Relaxed structures: Fm-3m NaCl(100) on F-43m InAs(100)

5 cells of NaCl(100) on 4 of InAs(100), with [031] along [01-1]; the film is strained by −1.9% and −1.9% in the plane and +1.0% along its normal. The learned potential PET-MAD placed the film on the substrate, for up to three pairs of terminations. DFT then relaxed up to 6 Å on each side of the interface, with the rest of the substrate held and the rest of the film rigid, and the same atoms of each slab alone.

The interface (32 As, 35 Cl, 32 In and 35 Na atoms), relaxed in r2SCAN+rVV10:
134
Lattice="0 8.6093 0 -8.6093 0 0 0 0 56" pbc="T T F"
In -4.298 4.301 7.065
In -8.603 8.605 7.065
As -6.111 0.003 7.19
As -2.489 0.003 7.19
As -6.793 4.307 7.19
As -1.806 4.308 7.19
In -6.456 2.156 8.79
In -2.152 2.154 8.789
In -6.457 6.458 8.789
In -2.151 6.461 8.79
As 0 2.145 10.325
As -4.304 2.159 10.327
As -4.305 6.45 10.325
As 0 6.464 10.327
In -4.305 0 11.835
In 0 0 11.835
In -4.305 4.305 11.835
In 0 4.305 11.835
As -6.457 0 13.357
As -2.152 0 13.357
As -6.457 4.305 13.357
As -2.152 4.305 13.357
In -6.457 2.152 14.879
In -2.152 2.152 14.879
In -6.457 6.457 14.879
In -2.152 6.457 14.879
As -4.305 2.152 16.401
As 0 2.152 16.401
As -4.305 6.457 16.401
As 0 6.457 16.401
In -4.305 0 17.923
In 0 0 17.923
In -4.305 4.305 17.923
In 0 4.305 17.923
As -6.457 0 19.445
As -2.152 0 19.445
As -6.457 4.305 19.445
As -2.152 4.305 19.445
In -6.457 2.152 20.967
In -2.152 2.152 20.967
In -6.457 6.457 20.967
In -2.152 6.457 20.967
As -4.305 2.152 22.489
As 0 2.152 22.489
As -4.305 6.457 22.489
As 0 6.457 22.489
In -4.305 0 24.011
In 0 0 24.011
In -4.305 4.305 24.011
In 0 4.305 24.011
As -6.446 0.007 25.546
As -2.159 0.007 25.519
As -6.467 4.291 25.547
As -2.145 4.301 25.519
In -2.145 6.459 27.033
In -6.46 2.147 27.113
In -2.155 2.155 27.056
In -6.448 6.453 27.07
As -4.278 6.052 28.648
As -0.004 6.861 28.643
As -0.036 1.871 28.709
As -4.281 2.433 28.707
In -0.153 4.376 29.021
In -4.136 8.539 29.016
Cl -1.159 4.727 31.808
Na -3.835 5.584 31.799
Na -0.298 7.402 31.779
Cl -2.976 8.243 31.776
Na -2.058 2.175 32.002
Cl -6.372 6.499 32.085
Cl -8.091 1.342 32.25
Na -5.568 0.5 32.263
Cl -4.626 3.037 32.259
Na -7.153 3.885 32.253
Cl -3.764 5.66 34.823
Cl -0.359 7.327 34.82
Na -8.094 1.3 34.939
Cl -2.058 2.185 34.88
Na -4.631 3.076 34.943
Na -1.215 4.767 34.85
Na -6.366 6.494 34.86
Na -2.904 8.216 34.855
Cl -5.481 0.46 34.964
Cl -7.246 3.916 34.961
Na -5.503 0.466 37.702
Cl -8.086 1.327 37.702
Na -2.059 2.188 37.702
Cl -4.642 3.049 37.702
Na -7.225 3.91 37.702
Cl -1.198 4.771 37.702
Na -3.781 5.632 37.702
Cl -6.364 6.493 37.702
Na -0.337 7.354 37.702
Cl -2.92 8.214 37.702
Cl -5.503 0.466 40.505
Na -8.086 1.327 40.505
Cl -2.059 2.188 40.505
Na -4.642 3.049 40.505
Cl -7.225 3.91 40.505
Na -1.198 4.771 40.505
Cl -3.781 5.632 40.505
Na -6.364 6.493 40.505
Cl -0.337 7.354 40.505
Na -2.92 8.214 40.505
Na -5.503 0.466 43.308
Cl -8.086 1.327 43.308
Na -2.059 2.188 43.308
Cl -4.642 3.049 43.308
Na -7.225 3.91 43.308
Cl -1.198 4.771 43.308
Na -3.781 5.632 43.308
Cl -6.364 6.493 43.308
Na -0.337 7.354 43.308
Cl -2.92 8.214 43.308
Cl -5.498 0.467 46.097
Na -8.074 1.332 46.127
Cl -2.054 2.189 46.097
Na -4.63 3.054 46.127
Cl -7.22 3.911 46.097
Na -1.187 4.776 46.127
Cl -3.776 5.633 46.097
Na -6.352 6.498 46.127
Cl -0.332 7.355 46.097
Na -2.909 8.22 46.127
Na -5.497 0.467 48.854
Na -2.054 2.189 48.854
Na -7.219 3.91 48.854
Na -3.775 5.632 48.854
Na -0.332 7.354 48.854
Cl -8.081 1.327 48.969
Cl -4.637 3.048 48.969
Cl -1.194 4.77 48.969
Cl -6.359 6.492 48.969
Cl -2.915 8.214 48.969

The strained slab of Fm-3m NaCl(100) alone (35 Cl and 35 Na atoms), relaxed in r2SCAN+rVV10:
70
Lattice="0 8.6093 0 -8.6093 0 0 0 0 30.24" pbc="T T F"
Cl -8.076 1.331 6.66
Cl -4.632 3.05 6.664
Cl -1.188 4.772 6.661
Cl -6.355 6.497 6.66
Cl -2.91 8.216 6.661
Na -5.492 0.469 6.779
Na -2.049 2.191 6.78
Na -7.214 3.914 6.776
Na -3.771 5.635 6.777
Na -0.327 7.357 6.775
Cl -5.496 0.466 9.527
Na -8.078 1.329 9.487
Cl -2.053 2.189 9.527
Na -4.634 3.05 9.496
Cl -7.218 3.912 9.526
Na -1.191 4.773 9.484
Cl -3.774 5.632 9.524
Na -6.356 6.496 9.491
Cl -0.331 7.356 9.524
Na -2.912 8.216 9.49
Na -5.5 0.471 12.314
Cl -8.083 1.332 12.314
Na -2.057 2.193 12.314
Cl -4.639 3.054 12.314
Na -7.222 3.914 12.314
Cl -1.196 4.775 12.314
Na -3.778 5.636 12.314
Cl -6.361 6.497 12.314
Na -0.335 7.358 12.314
Cl -2.917 8.219 12.314
Cl -5.5 0.471 15.117
Na -8.083 1.332 15.117
Cl -2.057 2.193 15.117
Na -4.639 3.054 15.117
Cl -7.222 3.914 15.117
Na -1.196 4.775 15.117
Cl -3.778 5.636 15.117
Na -6.361 6.497 15.117
Cl -0.335 7.358 15.117
Na -2.917 8.219 15.117
Na -5.5 0.471 17.92
Cl -8.083 1.332 17.92
Na -2.057 2.193 17.92
Cl -4.639 3.054 17.92
Na -7.222 3.914 17.92
Cl -1.196 4.775 17.92
Na -3.778 5.636 17.92
Cl -6.361 6.497 17.92
Na -0.335 7.358 17.92
Cl -2.917 8.219 17.92
Cl -5.495 0.472 20.709
Na -8.072 1.337 20.739
Cl -2.052 2.194 20.709
Na -4.628 3.059 20.739
Cl -7.217 3.916 20.709
Na -1.184 4.781 20.739
Cl -3.774 5.637 20.709
Na -6.35 6.503 20.739
Cl -0.33 7.359 20.709
Na -2.906 8.224 20.739
Na -5.495 0.471 23.466
Na -2.051 2.193 23.466
Na -7.216 3.915 23.466
Na -3.773 5.637 23.466
Na -0.329 7.359 23.466
Cl -8.078 1.331 23.58
Cl -4.635 3.053 23.58
Cl -1.191 4.775 23.58
Cl -6.356 6.497 23.58
Cl -2.913 8.219 23.58

The interface (32 As, 35 Cl, 32 In and 35 Na atoms), relaxed in r2SCAN+rVV10:
134
Lattice="0 8.6093 0 -8.6093 0 0 0 0 60.48" pbc="T T F"
As -2.156 0.004 7.794
As -6.461 4.309 7.794
In -2.152 1.643 9.724
In -6.458 2.656 9.71
In -6.457 5.948 9.724
In -2.154 6.961 9.71
As -8.605 2.158 11.164
As -4.31 2.157 11.163
As -4.301 6.463 11.164
As -0.005 6.462 11.163
In -8.585 0.006 12.711
In -4.329 0.006 12.711
In -4.281 4.311 12.711
In -0.025 4.31 12.711
As -6.457 0 14.223
As -2.152 0 14.223
As -6.457 4.305 14.223
As -2.152 4.305 14.223
In -6.457 2.152 15.745
In -2.152 2.152 15.745
In -6.457 6.457 15.745
In -2.152 6.457 15.745
As -4.305 2.152 17.267
As 0 2.152 17.267
As -4.305 6.457 17.267
As 0 6.457 17.267
In -4.305 0 18.789
In 0 0 18.789
In -4.305 4.305 18.789
In 0 4.305 18.789
As -6.457 0 20.311
As -2.152 0 20.311
As -6.457 4.305 20.311
As -2.152 4.305 20.311
In -6.457 2.152 21.833
In -2.152 2.152 21.833
In -6.457 6.457 21.833
In -2.152 6.457 21.833
As -4.305 2.152 23.355
As 0 2.152 23.355
As -4.305 6.457 23.355
As 0 6.457 23.355
In -4.305 0 24.877
In 0 0 24.877
In -4.305 4.305 24.877
In 0 4.305 24.877
As -6.457 0 26.399
As -2.152 0 26.399
As -6.457 4.305 26.399
As -2.152 4.305 26.399
In -2.152 2.138 27.925
In -6.463 6.447 27.891
In -2.171 6.474 27.936
In -6.467 2.172 27.967
As -8.594 6.331 29.415
As -0.036 2.022 29.516
As -4.28 2.128 29.516
As -4.349 6.452 29.451
In -0.503 4.19 30.931
In -3.829 4.314 30.942
In -8.123 8.398 30.951
In -4.854 8.562 30.966
As -2.132 5.101 32.643
As -6.501 0.042 32.878
Cl -7.144 3.96 35.667
Cl -0.277 7.404 35.708
Na -7.999 1.383 35.821
Cl -1.988 2.205 35.752
Na -4.554 3.111 35.843
Na -1.136 4.793 35.791
Cl -3.73 5.698 35.777
Na -6.307 6.559 35.763
Cl -5.391 0.53 35.901
Na -2.836 8.251 35.903
Na -7.159 3.955 38.549
Na -5.435 0.506 38.641
Cl -8.021 1.374 38.602
Na -1.994 2.232 38.581
Cl -4.577 3.099 38.617
Cl -1.131 4.814 38.583
Na -3.72 5.677 38.592
Cl -6.304 6.531 38.59
Na -0.264 7.395 38.567
Cl -2.842 8.253 38.642
Cl -5.436 0.509 41.407
Na -8.019 1.37 41.407
Cl -1.993 2.231 41.407
Na -4.575 3.091 41.407
Cl -7.158 3.952 41.407
Na -1.132 4.813 41.407
Cl -3.715 5.674 41.407
Na -6.297 6.535 41.407
Cl -0.271 7.396 41.407
Na -2.854 8.257 41.407
Na -5.436 0.509 44.21
Cl -8.019 1.37 44.21
Na -1.993 2.231 44.21
Cl -4.575 3.091 44.21
Na -7.158 3.952 44.21
Cl -1.132 4.813 44.21
Na -3.715 5.674 44.21
Cl -6.297 6.535 44.21
Na -0.271 7.396 44.21
Cl -2.854 8.257 44.21
Cl -5.436 0.509 47.013
Na -8.019 1.37 47.013
Cl -1.993 2.231 47.013
Na -4.575 3.091 47.013
Cl -7.158 3.952 47.013
Na -1.132 4.813 47.013
Cl -3.715 5.674 47.013
Na -6.297 6.535 47.013
Cl -0.271 7.396 47.013
Na -2.854 8.257 47.013
Na -5.425 0.514 49.832
Cl -8.014 1.371 49.803
Na -1.981 2.236 49.832
Cl -4.571 3.092 49.803
Na -7.147 3.958 49.832
Cl -1.127 4.814 49.803
Na -3.703 5.679 49.832
Cl -6.293 6.536 49.803
Na -0.259 7.401 49.832
Cl -2.849 8.258 49.803
Na -8.014 1.37 52.56
Na -4.57 3.092 52.56
Na -1.126 4.814 52.56
Na -6.292 6.536 52.56
Na -2.848 8.258 52.56
Cl -5.432 0.508 52.674
Cl -1.988 2.23 52.674
Cl -7.154 3.952 52.674
Cl -3.71 5.674 52.674
Cl -0.266 7.396 52.674
